Relaxed structures from a DFT study of the etch step (*N)2(*NH)Si(OH) + HF(g) + H2O(g) → (*N)(*NH)SiF(OH) + *NH + H2O(g) (HF breaking the Si-N back bond (to *N), with H2O as the proton's relay) on β-Si3N4(0001) with 6.0 OH and 6.0 NH per nm²

They can include metastable forms, forms that only their symmetry keeps from distorting, and reference structures, such as a clean host or a free molecule. Many lattices were held, and may come from another functional. Learned potentials proposed many of the starting structures, and made any amorphous part.

A slab (1 F, 39 H, 60 N, 10 O and 45 Si atoms), relaxed in r2SCAN+rVV10 with the first 60 atoms held:
155
Lattice="13.1581 0 0 -6.5791 11.3953 0 0 0 25" pbc="T T F"
H 10.907 0.976 6
H 6.859 1.361 6
H 1.971 1.461 6
H 4.328 4.775 6
H 0.28 5.159 6
H 8.55 5.26 6
H -2.251 8.573 6
H 6.859 8.958 6
H 1.971 9.058 6
H 4.546 1.866 6.36
H -0.657 2.727 6.36
H 9.269 3.005 6.359
H -2.033 5.664 6.36
H 5.922 6.525 6.36
H 2.689 6.803 6.359
H 4.546 9.463 6.36
H -0.657 10.323 6.36
H -3.89 10.602 6.359
N 8.772 0 7.197
Si 10.487 0.212 7.197
Si 7.731 1.379 7.197
Si 1.52 2.207 7.197
N -0.203 2.392 7.197
N 4.609 2.426 7.197
N 8.752 2.779 7.197
N 2.193 3.798 7.197
Si 3.908 4.011 7.197
Si 1.152 5.177 7.197
Si 8.099 6.006 7.197
N -1.97 6.225 7.197
N 6.376 6.191 7.197
N 2.173 6.577 7.197
N -4.386 7.597 7.197
Si -2.672 7.809 7.197
Si 7.731 8.975 7.197
Si 1.52 9.804 7.197
N -0.203 9.989 7.197
N 4.609 10.023 7.197
N -4.406 10.375 7.197
N 4.386 0 8.649
N 10.985 1.02 8.649
N 1.97 1.372 8.649
N 6.783 1.406 8.649
Si 5.059 1.591 8.649
Si -1.152 2.42 8.649
Si 9.251 3.586 8.649
N -2.193 3.799 8.649
N 4.406 4.818 8.649
N 0.203 5.205 8.649
N 8.549 5.171 8.649
Si -1.52 5.389 8.649
Si 5.427 6.218 8.649
Si 2.672 7.384 8.649
N 4.386 7.597 8.649
N -2.173 8.617 8.649
N 1.97 8.969 8.649
N 6.782 9.003 8.649
Si 5.059 9.188 8.649
Si -1.152 10.017 8.649
Si -3.908 11.183 8.649
N 8.769 0 10.11
Si 10.49 0.2 10.104
Si 7.74 1.389 10.098
Si 1.509 2.214 10.092
N -0.214 2.398 10.095
N 4.621 2.414 10.1
N 8.761 2.79 10.096
Si 3.919 3.996 10.1
Si 1.16 5.199 10.095
Si 8.085 6.004 10.099
N -1.963 6.207 10.097
N 6.354 6.183 10.102
N 2.188 6.592 10.097
N -4.382 7.591 10.112
Si -2.663 7.797 10.101
Si 7.74 8.978 10.096
Si 1.503 9.809 10.095
N -0.222 9.992 10.099
N 4.618 10.008 10.101
N -4.396 10.385 10.096
N 2.194 3.809 10.164
N 10.982 1.001 11.55
N 2.011 1.404 11.524
N 0.212 5.228 11.545
N 8.513 5.165 11.548
N 1.948 8.977 11.543
N 6.797 8.973 11.536
N 6.803 1.434 11.553
Si 5.084 1.578 11.56
Si -1.171 2.4 11.553
Si 9.238 3.596 11.562
N 10.957 3.793 11.643
N 4.405 4.798 11.56
Si -1.523 5.377 11.559
Si 5.418 6.218 11.567
Si 2.674 7.418 11.551
N -2.159 8.588 11.552
Si 5.09 9.195 11.569
Si -1.16 9.996 11.571
Si -3.905 11.189 11.559
N 4.388 7.604 11.663
N -2.184 11.393 11.653
N -0.132 2.435 12.896
N 2.193 6.518 12.936
N -4.441 10.321 12.912
Si 10.505 0.24 13.049
Si 7.744 1.351 13.017
Si 1.517 2.115 13
N 4.549 2.44 12.963
N 8.76 2.734 12.975
Si 3.949 4.029 13.03
Si 1.102 5.215 13.009
Si 8.114 6.007 13.017
N -2.023 6.235 12.965
N 6.404 6.207 12.981
Si -2.696 7.829 13.027
Si 7.736 8.95 13.007
Si 1.555 9.824 13.012
N -0.151 10.008 12.967
N 4.598 10.059 12.97
N 8.792 0.003 13.122
N 8.769 7.582 13.125
N 2.185 3.807 13.341
H 4.121 1.816 13.649
H 9.538 2.636 13.633
H -2.516 5.615 13.614
H 2.94 6.465 13.628
H 6.117 6.943 13.63
H 4.199 9.436 13.671
H -0.474 10.695 13.65
H -0.583 2.645 13.781
H -4.101 10.7 13.791
H 8.465 4.223 14.242
H -0.634 5.83 14.151
O 10.917 1.126 14.332
O 2.031 1.3 14.282
O 6.768 1.296 14.326
H 6.071 1.966 14.321
O 4.37 4.882 14.346
H 5.279 5.227 14.279
O 8.64 5.177 14.318
O 0.157 5.276 14.329
H 1.823 8.065 14.311
O -2.211 8.635 14.349
O 6.786 8.886 14.333
H -1.299 8.956 14.283
O 2.082 8.997 14.319
H 2.083 3.732 14.431
H 6.17 9.628 14.409
H 11.797 1.116 14.819
H 1.197 1.177 14.924
F -0.002 1.342 15.561
H 0.981 2.759 16.029
O 1.571 3.544 15.983
H 0.975 4.295 16.098

A slab (1 F, 39 H, 60 N, 10 O and 45 Si atoms), relaxed in r2SCAN+rVV10 with the first 60 atoms held:
155
Lattice="13.1581 0 0 -6.5791 11.3953 0 0 0 25" pbc="T T F"
H 10.907 0.976 6
H 6.859 1.361 6
H 1.971 1.461 6
H 4.328 4.775 6
H 0.28 5.159 6
H 8.55 5.26 6
H -2.251 8.573 6
H 6.859 8.958 6
H 1.971 9.058 6
H 4.546 1.866 6.36
H -0.657 2.727 6.36
H 9.269 3.005 6.359
H -2.033 5.664 6.36
H 5.922 6.525 6.36
H 2.689 6.803 6.359
H 4.546 9.463 6.36
H -0.657 10.323 6.36
H -3.89 10.602 6.359
N 8.772 0 7.197
Si 10.487 0.212 7.197
Si 7.731 1.379 7.197
Si 1.52 2.207 7.197
N -0.203 2.392 7.197
N 4.609 2.426 7.197
N 8.752 2.779 7.197
N 2.193 3.798 7.197
Si 3.908 4.011 7.197
Si 1.152 5.177 7.197
Si 8.099 6.006 7.197
N -1.97 6.225 7.197
N 6.376 6.191 7.197
N 2.173 6.577 7.197
N -4.386 7.597 7.197
Si -2.672 7.809 7.197
Si 7.731 8.975 7.197
Si 1.52 9.804 7.197
N -0.203 9.989 7.197
N 4.609 10.023 7.197
N -4.406 10.375 7.197
N 4.386 0 8.649
N 10.985 1.02 8.649
N 1.97 1.372 8.649
N 6.783 1.406 8.649
Si 5.059 1.591 8.649
Si -1.152 2.42 8.649
Si 9.251 3.586 8.649
N -2.193 3.799 8.649
N 4.406 4.818 8.649
N 0.203 5.205 8.649
N 8.549 5.171 8.649
Si -1.52 5.389 8.649
Si 5.427 6.218 8.649
Si 2.672 7.384 8.649
N 4.386 7.597 8.649
N -2.173 8.617 8.649
N 1.97 8.969 8.649
N 6.782 9.003 8.649
Si 5.059 9.188 8.649
Si -1.152 10.017 8.649
Si -3.908 11.183 8.649
Si 10.487 0.193 10.091
Si 7.744 1.381 10.09
N -0.214 2.391 10.079
N 4.622 2.417 10.093
N 8.764 2.783 10.091
Si 3.912 3.995 10.092
Si 1.163 5.184 10.096
Si 8.088 6.011 10.096
N -1.96 6.207 10.1
N 6.36 6.192 10.096
N 2.183 6.587 10.095
N -4.38 7.599 10.117
Si -2.66 7.798 10.102
Si 7.745 8.994 10.096
Si 1.495 9.803 10.095
N -0.227 9.992 10.102
N 4.614 10.004 10.098
N -4.405 10.409 10.109
N 2.191 11.386 10.109
Si 1.509 2.188 10.156
N 2.195 3.796 10.175
N 10.98 0.993 11.536
N 6.811 1.412 11.538
Si 5.093 1.586 11.547
Si -1.168 2.394 11.519
N 4.399 4.821 11.533
N 8.516 5.16 11.541
Si 2.665 7.407 11.549
N 1.937 8.969 11.547
N 6.791 8.973 11.532
N 1.94 1.414 11.647
Si 9.241 3.593 11.552
N 10.959 3.788 11.638
N 0.22 5.215 11.551
Si -1.515 5.373 11.559
Si 5.419 6.225 11.552
N -2.154 8.584 11.555
Si 5.084 9.187 11.558
Si -1.177 10.009 11.568
Si -3.933 11.228 11.592
N 4.382 0.011 11.656
N 4.38 7.604 11.662
N -0.16 2.438 12.869
N 4.65 2.484 12.943
N 2.188 6.512 12.946
N -4.43 10.269 12.909
Si 10.483 0.225 13.01
Si 7.736 1.347 13.008
N 8.761 2.724 12.961
Si 3.982 4.033 12.997
Si 1.114 5.187 13.015
Si 8.114 5.989 13.013
N -2.014 6.228 12.969
N 6.407 6.209 12.965
Si -2.694 7.819 13.023
Si 7.731 8.918 12.997
Si 1.535 9.816 13.012
N -0.168 10.019 12.97
N 4.586 10.047 12.966
N 8.772 7.559 13.143
N 2.204 11.39 13.137
Si 1.469 2.089 13.299
N 2.223 3.805 13.39
H 4.105 1.856 13.558
H 9.535 2.636 13.622
H -0.609 2.941 13.628
H -2.503 5.608 13.618
H 2.964 6.428 13.605
H 6.13 6.954 13.61
H 4.122 9.427 13.632
H -0.475 10.73 13.637
H -3.919 10.499 13.753
O 2.659 1.175 14.092
H 6.019 1.939 14.217
H 8.437 4.193 14.219
H 5.306 5.267 14.195
H -0.601 5.778 14.206
H 1.856 8.027 14.232
H -1.306 8.984 14.241
H 6.044 9.534 14.243
O 10.911 1.085 14.333
O 6.756 1.31 14.313
O 4.398 4.922 14.3
O 8.62 5.145 14.315
O 0.175 5.197 14.342
O -2.208 8.639 14.342
O 6.747 8.867 14.306
O 2.063 8.973 14.31
H 11.853 1.267 14.452
H 2.287 3.909 14.45
H 2.485 1.192 15.041
F 0.799 2.206 14.966
H 1.475 3.462 16.209
O 2.359 3.86 16.18
H 2.293 4.715 16.617

A slab (1 F, 39 H, 60 N, 10 O and 45 Si atoms), relaxed in r2SCAN+rVV10 with the first 60 atoms held:
155
Lattice="13.1581 0 0 -6.5791 11.3953 0 0 0 25" pbc="T T F"
H 10.907 0.976 6
H 6.859 1.361 6
H 1.971 1.461 6
H 4.328 4.775 6
H 0.28 5.159 6
H 8.55 5.26 6
H -2.251 8.573 6
H 6.859 8.958 6
H 1.971 9.058 6
H 4.546 1.866 6.36
H -0.657 2.727 6.36
H 9.269 3.005 6.359
H -2.033 5.664 6.36
H 5.922 6.525 6.36
H 2.689 6.803 6.359
H 4.546 9.463 6.36
H -0.657 10.323 6.36
H -3.89 10.602 6.359
N 8.772 0 7.197
Si 10.487 0.212 7.197
Si 7.731 1.379 7.197
Si 1.52 2.207 7.197
N -0.203 2.392 7.197
N 4.609 2.426 7.197
N 8.752 2.779 7.197
N 2.193 3.798 7.197
Si 3.908 4.011 7.197
Si 1.152 5.177 7.197
Si 8.099 6.006 7.197
N -1.97 6.225 7.197
N 6.376 6.191 7.197
N 2.173 6.577 7.197
N -4.386 7.597 7.197
Si -2.672 7.809 7.197
Si 7.731 8.975 7.197
Si 1.52 9.804 7.197
N -0.203 9.989 7.197
N 4.609 10.023 7.197
N -4.406 10.375 7.197
N 4.386 0 8.649
N 10.985 1.02 8.649
N 1.97 1.372 8.649
N 6.783 1.406 8.649
Si 5.059 1.591 8.649
Si -1.152 2.42 8.649
Si 9.251 3.586 8.649
N -2.193 3.799 8.649
N 4.406 4.818 8.649
N 0.203 5.205 8.649
N 8.549 5.171 8.649
Si -1.52 5.389 8.649
Si 5.427 6.218 8.649
Si 2.672 7.384 8.649
N 4.386 7.597 8.649
N -2.173 8.617 8.649
N 1.97 8.969 8.649
N 6.782 9.003 8.649
Si 5.059 9.188 8.649
Si -1.152 10.017 8.649
Si -3.908 11.183 8.649
Si 10.486 0.193 10.091
Si 7.744 1.381 10.09
N -0.215 2.39 10.08
N 4.622 2.417 10.093
N 8.764 2.783 10.091
Si 3.912 3.994 10.091
Si 1.163 5.184 10.095
Si 8.089 6.011 10.096
N -1.96 6.206 10.1
N 6.36 6.192 10.095
N 2.183 6.587 10.095
N -4.38 7.599 10.117
Si -2.66 7.798 10.102
Si 7.745 8.995 10.096
Si 1.495 9.803 10.096
N -0.227 9.992 10.102
N 4.615 10.004 10.098
N -4.406 10.409 10.109
N 2.191 11.385 10.109
Si 1.509 2.188 10.156
N 2.194 3.796 10.175
N 10.979 0.992 11.537
N 6.81 1.412 11.538
Si 5.092 1.585 11.546
Si -1.167 2.392 11.521
N 4.4 4.82 11.532
N 0.219 5.215 11.55
N 8.517 5.16 11.541
Si 2.666 7.408 11.549
N 1.936 8.968 11.547
N 6.791 8.973 11.533
N 1.94 1.415 11.648
Si 9.241 3.592 11.552
N 10.959 3.787 11.639
Si -1.516 5.372 11.559
Si 5.419 6.225 11.552
N -2.154 8.583 11.555
Si 5.085 9.187 11.558
Si -1.178 10.009 11.568
Si -3.934 11.229 11.593
N 4.382 0.011 11.655
N 4.381 7.603 11.662
N -0.162 2.433 12.874
N 4.648 2.483 12.942
N 2.19 6.513 12.946
N -4.429 10.268 12.909
Si 10.481 0.223 13.01
Si 7.735 1.346 13.007
N 8.76 2.722 12.961
Si 3.982 4.033 12.996
Si 1.113 5.189 13.013
Si 8.114 5.989 13.013
N -2.015 6.227 12.969
N 6.408 6.208 12.965
Si -2.694 7.819 13.023
Si 7.731 8.918 12.997
Si 1.533 9.813 13.013
N -0.169 10.019 12.97
N 4.586 10.047 12.967
N 8.772 7.559 13.142
N 2.203 11.388 13.137
Si 1.469 2.094 13.302
N 2.223 3.808 13.388
H 4.104 1.855 13.556
H 9.533 2.634 13.622
H -0.611 2.94 13.63
H -2.507 5.607 13.615
H 2.968 6.424 13.601
H 6.129 6.952 13.611
H 4.125 9.426 13.634
H -0.476 10.729 13.637
H -3.918 10.498 13.753
O 2.652 1.172 14.096
H 6.017 1.939 14.214
H 8.436 4.194 14.223
H 5.308 5.262 14.2
H -0.612 5.778 14.187
H 1.857 8.022 14.226
H -1.307 8.984 14.243
H 6.048 9.535 14.25
O 10.908 1.084 14.334
O 6.754 1.31 14.311
O 4.399 4.919 14.299
O 8.621 5.145 14.315
O 0.168 5.204 14.335
O -2.209 8.638 14.343
O 6.749 8.866 14.307
O 2.06 8.968 14.311
H 2.282 3.924 14.449
H 11.849 1.268 14.451
H 2.474 1.189 15.043
F 0.809 2.234 14.971
H 1.42 3.564 16.185
O 2.289 3.993 16.175
H 2.154 4.884 16.514

A slab (1 F, 39 H, 60 N, 10 O and 45 Si atoms), relaxed in r2SCAN+rVV10 with the first 60 atoms held:
155
Lattice="13.1581 0 0 -6.5791 11.3953 0 0 0 25" pbc="T T F"
H 10.907 0.976 6
H 6.859 1.361 6
H 1.971 1.461 6
H 4.328 4.775 6
H 0.28 5.159 6
H 8.55 5.26 6
H -2.251 8.573 6
H 6.859 8.958 6
H 1.971 9.058 6
H 4.546 1.866 6.36
H -0.657 2.727 6.36
H 9.269 3.005 6.359
H -2.033 5.664 6.36
H 5.922 6.525 6.36
H 2.689 6.803 6.359
H 4.546 9.463 6.36
H -0.657 10.323 6.36
H -3.89 10.602 6.359
N 8.772 0 7.197
Si 10.487 0.212 7.197
Si 7.731 1.379 7.197
Si 1.52 2.207 7.197
N -0.203 2.392 7.197
N 4.609 2.426 7.197
N 8.752 2.779 7.197
N 2.193 3.798 7.197
Si 3.908 4.011 7.197
Si 1.152 5.177 7.197
Si 8.099 6.006 7.197
N -1.97 6.225 7.197
N 6.376 6.191 7.197
N 2.173 6.577 7.197
N -4.386 7.597 7.197
Si -2.672 7.809 7.197
Si 7.731 8.975 7.197
Si 1.52 9.804 7.197
N -0.203 9.989 7.197
N 4.609 10.023 7.197
N -4.406 10.375 7.197
N 4.386 0 8.649
N 10.985 1.02 8.649
N 1.97 1.372 8.649
N 6.783 1.406 8.649
Si 5.059 1.591 8.649
Si -1.152 2.42 8.649
Si 9.251 3.586 8.649
N -2.193 3.799 8.649
N 4.406 4.818 8.649
N 0.203 5.205 8.649
N 8.549 5.171 8.649
Si -1.52 5.389 8.649
Si 5.427 6.218 8.649
Si 2.672 7.384 8.649
N 4.386 7.597 8.649
N -2.173 8.617 8.649
N 1.97 8.969 8.649
N 6.782 9.003 8.649
Si 5.059 9.188 8.649
Si -1.152 10.017 8.649
Si -3.908 11.183 8.649
N 8.774 0.012 10.113
Si 10.496 0.205 10.103
Si 7.738 1.397 10.096
Si 1.49 2.186 10.139
N -0.229 2.409 10.094
N 4.599 2.408 10.094
N 8.761 2.796 10.097
Si 3.909 4.001 10.112
Si 1.159 5.186 10.114
Si 8.083 6.005 10.095
N -1.962 6.209 10.097
N 6.361 6.202 10.092
N 2.194 6.585 10.097
N 8.776 7.587 10.126
Si -2.662 7.795 10.097
Si 7.74 8.97 10.093
Si 1.51 9.82 10.087
N -0.212 9.997 10.089
N 4.623 10.016 10.1
N -4.351 10.331 10.066
N 2.188 3.779 10.182
N 6.791 1.453 11.542
Si -1.194 2.45 11.538
N 8.51 5.176 11.546
Si 2.671 7.435 11.543
N -2.135 8.58 11.547
N 1.943 8.995 11.534
Si -3.858 11.113 11.521
N 10.994 1.012 11.556
N 1.841 1.212 11.56
Si 5.071 1.593 11.552
Si 9.228 3.613 11.557
N 10.942 3.826 11.643
N 4.428 4.807 11.56
N 0.228 5.265 11.572
Si -1.495 5.399 11.562
Si 5.42 6.225 11.554
N 4.393 7.615 11.645
N 6.813 9.042 11.554
Si 5.087 9.203 11.571
Si -1.144 9.995 11.552
N -2.167 11.391 11.625
N 4.517 2.427 12.948
N -0.13 2.557 12.861
N 6.431 6.26 12.945
N -4.297 10.255 12.922
Si 10.461 0.234 13.022
Si 7.716 1.376 13.011
N 8.747 2.75 12.968
Si 1.159 5.233 13.05
Si 8.122 6.02 13.012
N -2.01 6.234 12.981
N 2.173 6.617 12.961
Si -2.672 7.824 13.022
Si 7.76 8.949 13.016
Si 1.539 9.834 13.004
N -0.166 10.023 12.965
N 4.519 10.038 12.964
N 8.757 0.022 13.119
Si 1.038 1.355 13.061
Si 3.971 4.056 13.06
N -4.363 7.585 13.152
N 2.297 4.023 13.37
H 3.943 1.82 13.533
F 0.109 0.13 13.556
H 9.528 2.632 13.617
H -2.534 5.612 13.601
H 2.959 6.495 13.6
H 6.114 6.957 13.621
H 4.041 9.411 13.612
H -0.47 10.749 13.617
H -0.537 2.949 13.702
H -3.593 10.267 13.655
H 2.066 3.362 14.102
H -0.642 5.808 14.145
H 5.943 1.928 14.168
H 8.449 4.212 14.192
H 5.522 5.131 14.2
H 1.883 8.06 14.217
H -1.27 8.996 14.221
O 6.713 1.341 14.298
O 2.062 1.493 14.344
O 4.61 4.829 14.348
O 8.624 5.165 14.311
O 0.15 5.263 14.349
O -2.181 8.667 14.329
O 6.777 8.895 14.319
O 2.054 9.014 14.318
H 6.07 9.558 14.264
O 10.784 1.131 14.351
H 11.684 1.37 14.595
H 1.726 1.104 15.158
H -0.173 3.824 15.5
O -0.4 2.909 15.764
H -1.024 2.999 16.491

A slab (1 F, 39 H, 60 N, 10 O and 45 Si atoms), relaxed in r2SCAN+rVV10 with the first 60 atoms held:
155
Lattice="13.1581 0 0 -6.5791 11.3953 0 0 0 25" pbc="T T F"
H 10.907 0.976 6
H 6.859 1.361 6
H 1.971 1.461 6
H 4.328 4.775 6
H 0.28 5.159 6
H 8.55 5.26 6
H -2.251 8.573 6
H 6.859 8.958 6
H 1.971 9.058 6
H 4.546 1.866 6.36
H -0.657 2.727 6.36
H 9.269 3.005 6.359
H -2.033 5.664 6.36
H 5.922 6.525 6.36
H 2.689 6.803 6.359
H 4.546 9.463 6.36
H -0.657 10.323 6.36
H -3.89 10.602 6.359
N 8.772 0 7.197
Si 10.487 0.212 7.197
Si 7.731 1.379 7.197
Si 1.52 2.207 7.197
N -0.203 2.392 7.197
N 4.609 2.426 7.197
N 8.752 2.779 7.197
N 2.193 3.798 7.197
Si 3.908 4.011 7.197
Si 1.152 5.177 7.197
Si 8.099 6.006 7.197
N -1.97 6.225 7.197
N 6.376 6.191 7.197
N 2.173 6.577 7.197
N -4.386 7.597 7.197
Si -2.672 7.809 7.197
Si 7.731 8.975 7.197
Si 1.52 9.804 7.197
N -0.203 9.989 7.197
N 4.609 10.023 7.197
N -4.406 10.375 7.197
N 4.386 0 8.649
N 10.985 1.02 8.649
N 1.97 1.372 8.649
N 6.783 1.406 8.649
Si 5.059 1.591 8.649
Si -1.152 2.42 8.649
Si 9.251 3.586 8.649
N -2.193 3.799 8.649
N 4.406 4.818 8.649
N 0.203 5.205 8.649
N 8.549 5.171 8.649
Si -1.52 5.389 8.649
Si 5.427 6.218 8.649
Si 2.672 7.384 8.649
N 4.386 7.597 8.649
N -2.173 8.617 8.649
N 1.97 8.969 8.649
N 6.782 9.003 8.649
Si 5.059 9.188 8.649
Si -1.152 10.017 8.649
Si -3.908 11.183 8.649
N 8.772 0 10.118
Si 10.493 0.198 10.098
Si 7.741 1.39 10.097
Si 1.509 2.21 10.101
N -0.218 2.396 10.101
N 4.616 2.413 10.097
N 8.768 2.789 10.098
N 2.194 3.803 10.122
Si 3.915 3.998 10.094
Si 1.16 5.191 10.093
Si 8.086 6.006 10.098
N -1.967 6.206 10.099
N 6.359 6.19 10.099
N 2.184 6.591 10.098
N -4.383 7.593 10.114
Si -2.664 7.797 10.101
Si 7.74 8.98 10.096
Si 1.499 9.809 10.096
N -0.225 9.995 10.101
N 4.615 10.005 10.099
N -4.399 10.388 10.1
N 10.997 0.994 11.548
N 6.8 1.431 11.547
N 4.416 4.798 11.547
N 0.213 5.228 11.544
N 8.518 5.166 11.548
N 1.941 8.977 11.546
N 6.794 8.975 11.536
N 1.964 1.392 11.553
Si 5.079 1.584 11.557
Si -1.16 2.401 11.566
Si 9.245 3.599 11.562
Si -1.512 5.387 11.563
Si 5.418 6.209 11.562
Si 2.665 7.414 11.553
N -2.163 8.589 11.553
Si 5.085 9.181 11.56
Si -1.174 10.004 11.568
Si -3.923 11.197 11.569
N 4.382 0.005 11.653
N -2.191 3.794 11.664
N 4.383 7.596 11.661
N -4.451 10.323 12.924
Si 10.472 0.218 13.014
Si 7.73 1.357 13.015
Si 1.547 2.205 13.021
N -0.156 2.419 12.972
N 4.573 2.448 12.966
N 8.761 2.728 12.968
Si 3.888 4.015 12.996
Si 1.156 5.166 12.987
Si 8.112 6.004 13.018
N -2.009 6.241 12.973
N 6.4 6.202 12.984
N 2.177 6.541 12.957
Si -2.695 7.829 13.03
Si 7.731 8.947 13.008
Si 1.533 9.818 13.014
N -0.168 10.019 12.967
N 4.574 10.042 12.962
N 8.774 0 13.138
N 2.19 3.81 13.147
N 8.767 7.581 13.133
H 4.094 1.819 13.614
H 9.534 2.631 13.629
H -0.484 3.112 13.644
H -2.493 5.622 13.626
H 2.958 6.457 13.607
H 6.123 6.953 13.621
H 4.13 9.42 13.638
H -0.485 10.714 13.645
H -4.096 10.684 13.804
H 6.018 1.955 14.239
H 8.453 4.217 14.235
H 5.244 5.234 14.236
H -0.553 5.779 14.231
H 1.857 8.038 14.241
O 10.922 1.086 14.321
O 2.119 1.336 14.271
O 6.75 1.32 14.318
H 11.855 1.352 14.282
O 4.334 4.886 14.324
O 0.203 5.166 14.331
O 8.638 5.169 14.317
O 6.754 8.886 14.317
H -1.307 8.972 14.276
O 2.06 8.985 14.316
H 6.065 9.568 14.29
O -2.216 8.643 14.351
H 2.074 1.74 15.174
H 3.044 4.946 15.737
H 1.493 5.084 15.775
O 2.267 4.844 16.317
H 2.124 3.433 16.541
F 2.01 2.44 16.606

A slab (1 F, 39 H, 60 N, 10 O and 45 Si atoms), relaxed in r2SCAN+rVV10 with the first 60 atoms held:
155
Lattice="13.1581 0 0 -6.5791 11.3953 0 0 0 25" pbc="T T F"
H 10.907 0.976 6
H 6.859 1.361 6
H 1.971 1.461 6
H 4.328 4.775 6
H 0.28 5.159 6
H 8.55 5.26 6
H -2.251 8.573 6
H 6.859 8.958 6
H 1.971 9.058 6
H 4.546 1.866 6.36
H -0.657 2.727 6.36
H 9.269 3.005 6.359
H -2.033 5.664 6.36
H 5.922 6.525 6.36
H 2.689 6.803 6.359
H 4.546 9.463 6.36
H -0.657 10.323 6.36
H -3.89 10.602 6.359
N 8.772 0 7.197
Si 10.487 0.212 7.197
Si 7.731 1.379 7.197
Si 1.52 2.207 7.197
N -0.203 2.392 7.197
N 4.609 2.426 7.197
N 8.752 2.779 7.197
N 2.193 3.798 7.197
Si 3.908 4.011 7.197
Si 1.152 5.177 7.197
Si 8.099 6.006 7.197
N -1.97 6.225 7.197
N 6.376 6.191 7.197
N 2.173 6.577 7.197
N -4.386 7.597 7.197
Si -2.672 7.809 7.197
Si 7.731 8.975 7.197
Si 1.52 9.804 7.197
N -0.203 9.989 7.197
N 4.609 10.023 7.197
N -4.406 10.375 7.197
N 4.386 0 8.649
N 10.985 1.02 8.649
N 1.97 1.372 8.649
N 6.783 1.406 8.649
Si 5.059 1.591 8.649
Si -1.152 2.42 8.649
Si 9.251 3.586 8.649
N -2.193 3.799 8.649
N 4.406 4.818 8.649
N 0.203 5.205 8.649
N 8.549 5.171 8.649
Si -1.52 5.389 8.649
Si 5.427 6.218 8.649
Si 2.672 7.384 8.649
N 4.386 7.597 8.649
N -2.173 8.617 8.649
N 1.97 8.969 8.649
N 6.782 9.003 8.649
Si 5.059 9.188 8.649
Si -1.152 10.017 8.649
Si -3.908 11.183 8.649
Si 10.487 0.199 10.098
Si 7.74 1.389 10.094
Si 1.509 2.212 10.093
N -0.218 2.392 10.1
N 4.614 2.412 10.097
N 8.764 2.79 10.097
N 2.194 3.803 10.122
Si 3.915 3.999 10.097
Si 1.161 5.192 10.096
Si 8.086 6.008 10.098
N -1.966 6.203 10.102
N 6.359 6.198 10.099
N 2.19 6.589 10.099
N -4.385 7.597 10.119
Si -2.664 7.793 10.099
Si 7.74 8.987 10.098
Si 1.503 9.806 10.095
N -0.222 9.992 10.1
N 4.616 10.008 10.103
N -4.394 10.389 10.1
N 2.189 11.393 10.108
N 10.973 1 11.547
N 1.981 1.39 11.536
N 6.796 1.427 11.541
N 4.419 4.801 11.547
N 0.218 5.226 11.549
N 8.526 5.172 11.547
N 1.943 8.97 11.543
Si 5.079 1.586 11.557
Si -1.162 2.39 11.565
Si 9.245 3.598 11.563
Si -1.505 5.375 11.565
Si 5.418 6.214 11.564
Si 2.67 7.406 11.561
N -2.158 8.586 11.55
N 6.801 9.021 11.55
Si 5.083 9.199 11.575
Si -1.164 9.998 11.565
Si -3.911 11.201 11.563
N 10.967 3.789 11.664
N 4.389 7.608 11.672
N -2.19 11.393 11.663
N -0.135 2.37 12.931
Si 10.466 0.24 13.027
Si 7.728 1.354 13.006
Si 1.551 2.216 12.994
N 4.576 2.45 12.962
N 8.746 2.735 12.968
Si 3.903 4.026 13.011
Si 1.156 5.154 13.002
Si 8.118 6.013 13.013
N -2.002 6.233 12.98
N 6.414 6.216 12.971
N 2.18 6.529 12.962
Si -2.683 7.816 13.019
Si 7.739 8.955 13.014
Si 1.537 9.814 13.006
N -0.169 10.005 12.971
N 4.586 10.066 12.988
N -4.412 10.336 12.961
N -4.38 7.592 13.136
N 2.184 11.391 13.105
N 2.203 3.803 13.154
H 4.12 1.825 13.628
H 9.516 2.636 13.634
H -2.501 5.614 13.624
H 2.949 6.441 13.627
H 6.117 6.938 13.631
H -0.468 10.725 13.631
H 4.123 9.443 13.653
H -3.676 10.306 13.666
H -0.59 2.728 13.762
H 6.032 1.96 14.249
H 8.458 4.23 14.235
H -0.579 5.751 14.215
H 1.874 8.042 14.249
H -1.31 8.999 14.242
O 10.812 1.171 14.307
O 6.748 1.306 14.312
O 2.122 1.446 14.329
O 4.35 4.885 14.326
O 0.189 5.157 14.333
H 5.266 5.205 14.258
O 8.646 5.181 14.315
O -2.225 8.68 14.324
O 6.766 8.895 14.324
O 2.072 8.991 14.312
H 6.062 9.562 14.289
H 1.747 0.567 14.473
H 11.601 1.091 14.883
H 0.571 4.018 15.702
H 1.726 3.009 15.856
F -0.334 1.173 15.961
H 0.12 2.056 16.109
O 0.879 3.265 16.247
